Relaxed structures: P4/mmm NbIr(110) on Fm-3m LaSe(100)

5 cells of NbIr(110) on 4 of LaSe(100), with [2-21] along [011]; the film is strained by −0.2% and −4.6% in the plane and +3.6% along its normal. The learned potential PET-MAD placed the film on the substrate, for up to three pairs of terminations. DFT then relaxed up to 6 Å on each side of the interface, with the rest of the substrate held and the rest of the film rigid, and the same atoms of each slab alone.

The interface (30 Ir, 16 La, 30 Nb and 16 Se atoms), relaxed in r2SCAN+rVV10:
92
Lattice="8.6033 0 0 0 8.6033 0 0 0 35.84" pbc="T T F"
Se 4.301 0.008 6.527
Se 8.602 0.008 6.527
Se 4.301 4.31 6.527
Se 8.602 4.31 6.527
La 2.149 2.159 6.82
La 6.45 2.159 6.82
La 2.149 6.461 6.82
La 6.45 6.461 6.82
La -0.001 0.003 9.677
La 4.301 0.003 9.677
Se 2.15 2.154 9.722
Se 6.451 2.154 9.722
La -0.001 4.304 9.677
La 4.301 4.304 9.677
Se 2.15 6.455 9.722
Se 6.451 6.455 9.722
La 2.149 2.149 12.683
La 6.459 2.154 12.691
Se 4.302 4.303 12.742
La 2.145 6.453 12.693
La 6.453 6.459 12.68
Se 4.301 0.003 12.805
Se -0.001 4.304 12.808
Se 0 0.002 12.928
Se 2.203 2.129 15.684
Se 6.465 2.205 15.711
Se 2.143 6.407 15.716
Se 6.396 6.481 15.675
La 4.299 4.306 15.833
La 4.299 0.006 16.032
La 0.003 4.31 16.059
La 0.006 8.601 16.183
Nb 2.898 2.115 18.392
Nb 5.705 6.5 18.372
Nb 6.59 2.896 18.469
Nb 2.011 5.677 18.481
Ir 4.313 4.299 18.727
Ir 5.692 0.496 18.79
Ir 0.581 2.95 18.751
Ir 8.017 5.701 18.752
Ir 2.881 8.108 18.793
Nb 0.002 0.006 18.926
Ir 2.504 3.655 20.733
Ir 6.084 5.005 20.739
Nb 1.686 0.991 20.803
Ir 7.594 1.765 20.763
Nb 4.943 2.533 20.815
Nb 3.65 6.112 20.799
Ir 0.997 6.871 20.761
Nb 6.896 7.659 20.801
Ir 4.286 0.029 20.919
Nb 8.587 4.317 20.882
Nb 8.599 0.019 22.862
Ir 6.008 0.885 22.899
Nb 3.364 1.764 22.89
Ir 0.811 2.631 22.883
Ir 4.293 4.323 22.86
Ir 7.774 6.017 22.882
Nb 5.217 6.882 22.881
Ir 2.58 7.758 22.898
Nb 6.805 3.416 22.974
Nb 1.782 5.228 22.971
Ir 4.294 0.019 24.981
Nb 1.712 0.882 24.983
Ir 7.735 1.74 24.981
Nb 5.153 2.602 24.983
Ir 2.573 3.46 24.981
Nb 8.594 4.323 24.983
Ir 6.014 5.181 24.981
Nb 3.432 6.044 24.983
Ir 0.852 6.902 24.981
Nb 6.873 7.764 24.983
Nb 8.599 0.022 27.073
Ir 6.017 0.881 27.07
Nb 3.437 1.742 27.073
Ir 0.855 2.602 27.07
Nb 6.878 3.463 27.073
Ir 4.297 4.323 27.07
Nb 1.716 5.184 27.073
Ir 7.738 6.043 27.07
Nb 5.158 6.904 27.073
Ir 2.576 7.764 27.07
Ir 4.303 0.019 29.086
Ir 7.744 1.74 29.086
Ir 2.582 3.461 29.086
Ir 6.023 5.181 29.086
Ir 0.861 6.902 29.086
Nb 1.717 0.886 29.225
Nb 5.158 2.607 29.225
Nb 8.599 4.328 29.225
Nb 3.438 6.048 29.225
Nb 6.879 7.769 29.225

The strained slab of P4/mmm NbIr(110) alone (30 Ir and 30 Nb atoms), relaxed in r2SCAN+rVV10:
60
Lattice="8.6033 0 0 0 8.6033 0 0 0 24" pbc="T T F"
Nb 8.48 0.127 6.698
Nb 3.317 1.864 6.695
Nb 6.741 3.573 6.689
Nb 1.603 5.305 6.692
Nb 5.053 7.013 6.692
Ir 6.051 0.85 6.897
Ir 0.884 2.562 6.9
Ir 4.319 4.296 6.9
Ir 7.768 5.993 6.898
Ir 2.618 7.727 6.899
Ir 4.295 0.03 8.876
Nb 1.705 0.846 8.915
Ir 7.732 1.745 8.877
Nb 5.145 2.571 8.921
Ir 2.569 3.47 8.877
Nb 8.585 4.285 8.918
Ir 6.013 5.185 8.878
Nb 3.431 6.016 8.923
Ir 0.854 6.903 8.875
Nb 6.87 7.729 8.918
Nb 8.593 0.025 10.964
Ir 6.018 0.877 10.965
Nb 3.431 1.747 10.965
Ir 0.855 2.597 10.964
Nb 6.872 3.466 10.97
Ir 4.296 4.319 10.965
Nb 1.712 5.188 10.97
Ir 7.74 6.037 10.964
Nb 5.157 6.911 10.967
Ir 2.577 7.76 10.964
Ir 4.295 0.023 13.052
Nb 1.713 0.886 13.054
Ir 7.736 1.744 13.052
Nb 5.154 2.607 13.054
Ir 2.574 3.465 13.052
Nb 8.595 4.327 13.054
Ir 6.016 5.185 13.052
Nb 3.433 6.048 13.054
Ir 0.854 6.906 13.052
Nb 6.875 7.768 13.054
Nb 8.6 0.026 15.145
Ir 6.019 0.885 15.142
Nb 3.438 1.747 15.145
Ir 0.857 2.606 15.142
Nb 6.88 3.467 15.145
Ir 4.298 4.327 15.142
Nb 1.718 5.188 15.145
Ir 7.739 6.047 15.142
Nb 5.159 6.909 15.145
Ir 2.577 7.768 15.142
Ir 4.304 0.024 17.157
Ir 7.745 1.744 17.157
Ir 2.583 3.465 17.157
Ir 6.024 5.186 17.157
Ir 0.863 6.906 17.157
Nb 1.718 0.891 17.297
Nb 5.159 2.611 17.297
Nb 8.601 4.332 17.297
Nb 3.439 6.053 17.297
Nb 6.88 7.773 17.297
